Relaxed point defects in AlGaN2 (Pna21)

Each is one defect in a periodic cell, named by the atoms that it adds and removes. Nearby atoms may have rearranged, and its site needn't be the most stable one. Unless it was free, the lattice is the bulk crystal's, which may come from another functional.

Al in place of one N atom (Al17Ga16N31, charge +3, atomic moments summing to 0.6 μB), loosely relaxed in r2SCAN:
64
Lattice="-5.4444 -6.2825 5.0919 5.4444 -6.2825 5.0919 -5.4444 6.2825 5.0919" pbc="T T T"
N 0.447 -2.317 1.971
Al -0.487 -0.795 2.569
N -3.186 -2.392 4.416
N -3.259 -5.472 4.514
N 2.204 -5.428 4.48
N -0.538 -3.98 4.53
N -0.486 -0.746 4.468
N -3.272 0.828 4.518
Al 0.423 -5.524 5.009
Al -5.073 0.826 5.043
Al -5.065 -5.502 5.059
Al -2.338 -3.92 5.075
Al 3.132 -3.899 5.089
Ga 0.406 -2.359 5.065
Ga -5.033 -2.271 5.055
Ga -2.329 -0.797 5.088
Al -2.323 2.35 5.104
Ga -4.943 3.944 5.148
N -5.071 -5.573 6.943
N 0.462 -5.631 6.898
N -5.067 0.784 6.938
N 0.459 -8.595 7.009
N -2.271 -7.1 7.023
N 3.116 -3.878 6.984
N -2.355 -3.799 7.022
N -2.338 2.381 6.989
N 3.176 -7.109 7.07
N 0.354 -2.32 7.089
N -2.29 -0.935 7.115
Ga -0.402 -4.113 7.419
Al -3.685 -2.403 7.397
Al -0.405 -0.609 7.458
Al -3.2 -8.638 7.638
Al 2.228 -8.638 7.626
Al -0.487 -7.096 7.597
Ga -3.238 -5.51 7.616
Al -6.001 -0.7 7.577
Ga -3.222 0.781 7.627
Ga 2.274 -5.499 7.661
Ga -5.922 -3.944 7.669
Ga -5.948 2.378 7.654
Al -1.535 -2.364 8.477
N -3.155 -2.393 9.445
N -5.888 -0.776 9.444
N -0.556 -0.841 9.406
N -3.21 -8.673 9.528
N -0.507 -6.971 9.473
N -0.624 -3.847 9.473
N -8.626 -2.395 9.523
N -0.515 -10.214 9.604
N -3.274 -5.479 9.564
N -5.993 -3.978 9.626
Ga -2.332 -7.071 10.145
Al -5.044 -5.482 10.145
Al -2.402 -4.012 10.244
Ga -5.05 -2.38 10.155
Ga -7.734 -0.79 10.163
Ga -2.381 -0.687 10.268
N -4.998 -5.426 12.028
N -2.314 -7.115 12.111
N -2.326 -3.888 12.083
Al -3.22 -8.644 12.735
Ga -3.199 -5.482 12.748
Ga -5.947 -3.872 12.724

Al in place of one N atom (Al17Ga16N31, charge +1, atomic moments summing to 0.5 μB), loosely relaxed in r2SCAN:
64
Lattice="-5.4444 -6.2825 5.0919 5.4444 -6.2825 5.0919 -5.4444 6.2825 5.0919" pbc="T T T"
N 0.489 -2.307 1.958
Al -0.31 -0.691 2.543
N -3.145 -2.38 4.434
N 2.24 -5.469 4.516
N -0.473 -3.957 4.514
N -0.409 -0.702 4.474
N -3.226 0.835 4.492
N -3.262 -5.434 4.579
Al 0.451 -5.488 5.109
Al -2.244 -3.886 5.051
Al 3.163 -3.931 5.105
Ga 0.468 -2.351 5.074
Ga -4.984 -2.34 5.105
Ga -2.282 -0.759 5.055
Al -5.006 0.798 5.101
Al -2.32 2.359 5.097
Ga -5.011 3.93 5.092
Al -4.289 -5.027 6.437
N 0.582 -8.571 7.038
N 0.422 -5.533 6.99
N -2.507 -4.006 6.955
N 3.095 -3.841 6.99
N 0.43 -2.386 7.02
N -2.311 -0.865 7.001
N -5.042 0.774 6.991
N -2.353 2.341 6.968
N -2.078 -7.284 7.085
N 3.292 -7.049 7.067
N -5.006 -2.229 7.065
Al -0.557 -0.925 7.537
Al -3.17 -8.696 7.642
Al 2.344 -8.592 7.649
Ga 2.271 -5.468 7.629
Ga -0.538 -3.985 7.631
Ga -3.206 0.745 7.645
Ga -5.877 2.384 7.649
Al -0.354 -7.088 7.667
Ga -5.963 -3.889 7.69
Al -3.242 -2.374 7.651
Al -5.907 -0.742 7.683
Ga -3.111 -5.956 8.059
N -0.522 -0.871 9.395
N -0.535 -10.163 9.486
N -3.149 -8.67 9.538
N -3.158 -2.405 9.533
N -0.418 -7.024 9.554
N -0.51 -3.972 9.587
N -8.625 -2.378 9.552
N -5.887 -0.717 9.555
N -5.949 -3.934 9.715
N -3.161 -5.502 9.902
Al -2.261 -3.899 10.231
Ga -4.979 -2.317 10.185
Ga -7.707 -0.808 10.238
Ga -2.268 -0.789 10.199
Ga -2.198 -7.156 10.315
Al -5.015 -5.469 10.287
N -2.262 -3.848 12.114
N -2.259 -7.123 12.241
N -5.06 -5.54 12.294
Ga -5.977 -3.767 12.62
Ga -3.104 -5.467 12.672
Al -3.231 -8.643 12.767
Al -5.145 -5.53 14.416

Al in place of one N atom (Al17Ga16N31, charge +5, atomic moments summing to 0.5 μB), loosely relaxed in r2SCAN:
64
Lattice="-5.4444 -6.2825 5.0919 5.4444 -6.2825 5.0919 -5.4444 6.2825 5.0919" pbc="T T T"
N 0.514 -2.116 1.895
Al -0.662 -0.963 2.789
N 2.28 -5.441 4.536
N -0.506 -3.944 4.517
N -3.17 -2.391 4.464
N -3.231 0.832 4.521
N -3.271 -5.535 4.639
N -0.451 -0.726 4.577
Ga -5.027 3.747 4.961
Al 0.494 -5.455 5.093
Al -2.309 -3.915 5.131
Al 3.17 -3.911 5.119
Ga -4.999 -2.329 5.09
Al -5.011 0.765 5.09
Al -2.316 2.347 5.107
Ga 0.452 -2.372 5.155
Ga -2.338 -0.77 5.161
Al -4.189 -6.81 5.983
N 0.448 -8.519 7.023
N -2.414 -7.045 6.982
N 0.4 -5.511 6.969
N -2.319 -3.86 7.014
N 3.154 -3.896 7.015
N -5.008 0.804 6.976
N -2.371 2.428 6.974
N 3.164 -7.082 7.098
N -4.95 -2.314 7.053
N 0.477 -2.334 7.106
N -2.258 -0.798 7.105
Al -0.47 -7.009 7.634
Ga -0.468 -3.944 7.623
Al -0.495 -0.86 7.623
Al -5.841 -0.745 7.604
Al -3.184 -8.656 7.726
Al 2.212 -8.612 7.679
Ga 2.218 -5.486 7.67
Al -3.171 -2.323 7.681
Ga -3.187 0.805 7.681
Ga -5.915 2.343 7.67
Ga -6.01 -3.713 7.757
Ga -3.028 -5.37 7.864
N -0.543 -10.126 9.53
N -0.47 -7.018 9.517
N -5.753 -0.723 9.483
N -3.181 -8.663 9.579
N -0.541 -4.029 9.583
N -8.599 -2.359 9.552
N -3.088 -2.359 9.561
N -3.237 -5.442 9.737
N -5.923 -3.941 9.664
N -0.305 -0.717 9.66
Ga -7.496 -0.833 10.03
Ga -2.26 -7.09 10.222
Al -2.283 -3.885 10.249
Ga -4.904 -2.319 10.185
Ga -2.242 -0.741 10.243
Al -5.031 -5.474 10.3
N -2.297 -3.844 12.13
N -2.213 -7.111 12.186
N -5.039 -5.486 12.311
Ga -6.029 -3.721 12.645
Al -3.176 -8.629 12.734
Ga -3.068 -5.498 12.666
Al -5.055 -5.33 14.313

Al in place of one N atom (Al17Ga16N31, charge -1, atomic moments summing to 0.5 μB), loosely relaxed in r2SCAN:
64
Lattice="-5.4444 -6.2825 5.0919 5.4444 -6.2825 5.0919 -5.4444 6.2825 5.0919" pbc="T T T"
N 0.466 -2.378 1.978
Al -0.587 -1.003 2.668
N 2.247 -5.462 4.534
N -0.468 -3.976 4.52
N -3.151 -2.42 4.46
N -0.465 -0.794 4.521
N -3.202 0.835 4.503
Al 0.46 -5.492 5.123
Al -2.272 -3.958 5.105
Al 3.184 -3.921 5.094
Ga -4.995 -2.409 5.115
Ga 0.487 -2.386 5.108
Ga -2.32 -0.788 5.114
Al -4.99 0.788 5.097
Al -2.338 2.385 5.134
Ga -5.002 3.974 5.102
Al -4.953 -5.444 6.882
N 0.45 -5.531 7.004
N -2.196 -3.864 6.995
N 3.031 -3.811 6.978
N 0.492 -2.299 7.031
N -2.303 -0.823 7.041
N -5.026 0.748 6.982
N -2.382 2.386 6.993
N 0.523 -8.602 7.054
N -2.098 -7.186 7.057
N 3.133 -7.153 7.063
N -4.971 -2.248 7.071
Al -0.501 -0.813 7.504
Al -3.175 -8.609 7.644
Ga 2.296 -5.478 7.632
Al -3.183 -2.39 7.641
Al 2.251 -8.678 7.669
Al -0.366 -7.088 7.661
Ga -0.398 -3.902 7.654
Al -5.887 -0.757 7.659
Ga -3.206 0.777 7.666
Ga -5.899 2.312 7.661
Ga -2.948 -5.55 7.798
Ga -6.059 -3.768 7.804
N -0.531 -10.196 9.444
N -0.491 -0.831 9.355
N -8.58 0.827 9.442
N -3.143 -8.664 9.522
N -0.383 -7.041 9.542
N -8.614 -2.355 9.549
N -3.143 -2.401 9.527
N -5.852 -0.721 9.538
N -0.45 -3.954 9.61
Al 0.432 -11.803 9.706
N -3.102 -5.465 9.774
N -5.985 -3.871 9.775
Al -4.99 -5.47 10.081
Ga -2.206 -7.111 10.217
Al -2.227 -3.891 10.21
Ga -4.959 -2.305 10.211
Ga -2.238 -0.786 10.183
Ga -7.704 -0.75 10.199
N -5.036 -5.528 12.052
N -2.262 -3.85 12.078
N -2.213 -7.127 12.156
Ga -3.142 -5.491 12.591
Ga -5.961 -3.879 12.595
Al -3.21 -8.585 12.755

Al in place of one N atom (Al17Ga16N31, charge -3, atomic moments summing to 0.6 μB), loosely relaxed in r2SCAN:
64
Lattice="-5.4444 -6.2825 5.0919 5.4444 -6.2825 5.0919 -5.4444 6.2825 5.0919" pbc="T T T"
N 0.444 -2.418 1.991
Al -0.539 -0.942 2.661
N -3.188 -2.409 4.43
N 2.235 -5.463 4.526
N -0.465 -3.998 4.505
N -3.217 0.829 4.504
N -0.52 -0.847 4.562
Al -4.975 -5.488 4.749
Al 0.455 -5.5 5.117
Al -2.289 -3.944 5.056
Al 3.17 -3.923 5.083
Ga -5.005 -2.426 5.132
Ga 0.457 -2.401 5.129
Ga -2.346 -0.812 5.139
Al -5.012 0.786 5.086
Al -2.346 2.387 5.127
Ga -5.006 3.993 5.13
N -2.082 -7.312 6.946
N -2.114 -3.661 6.872
Al -4.716 -5.506 7.02
N 0.482 -5.533 6.988
N 3.074 -3.837 6.967
N -5.048 0.75 6.966
N -2.402 2.38 6.988
N 0.51 -8.598 7.053
N 3.143 -7.149 7.057
N 0.515 -2.298 7.056
N -4.969 -2.196 7.066
N -2.317 -0.794 7.067
Al -0.507 -0.809 7.536
Al -3.207 -8.607 7.627
Ga 2.317 -5.489 7.63
Al -3.193 -2.372 7.627
Al 2.244 -8.656 7.656
Al -0.412 -7.063 7.652
Ga -0.418 -3.922 7.665
Ga -5.966 -3.814 7.724
Al -5.899 -0.747 7.654
Ga -3.227 0.787 7.658
Ga -5.917 2.309 7.659
Ga -2.655 -5.48 7.862
N -0.485 -0.791 9.396
N -8.575 0.828 9.361
N -0.548 -10.211 9.46
N -3.162 -8.672 9.516
N -0.39 -7.062 9.544
N -8.633 -2.374 9.526
N -3.153 -2.406 9.521
N -5.848 -0.722 9.526
N -0.453 -3.932 9.632
N -6.008 -3.876 9.739
N -3.18 -5.474 10.037
Al -5.051 -5.501 10.058
Ga -2.223 -7.116 10.211
Al -2.245 -3.897 10.223
Ga -4.984 -2.323 10.206
Ga -7.725 -0.751 10.151
Ga -2.247 -0.79 10.186
N -5.115 -5.526 12.048
N -2.263 -3.815 12.09
N -2.206 -7.158 12.157
Ga -3.191 -5.494 12.469
Ga -5.98 -3.882 12.612
Al -3.187 -8.611 12.748
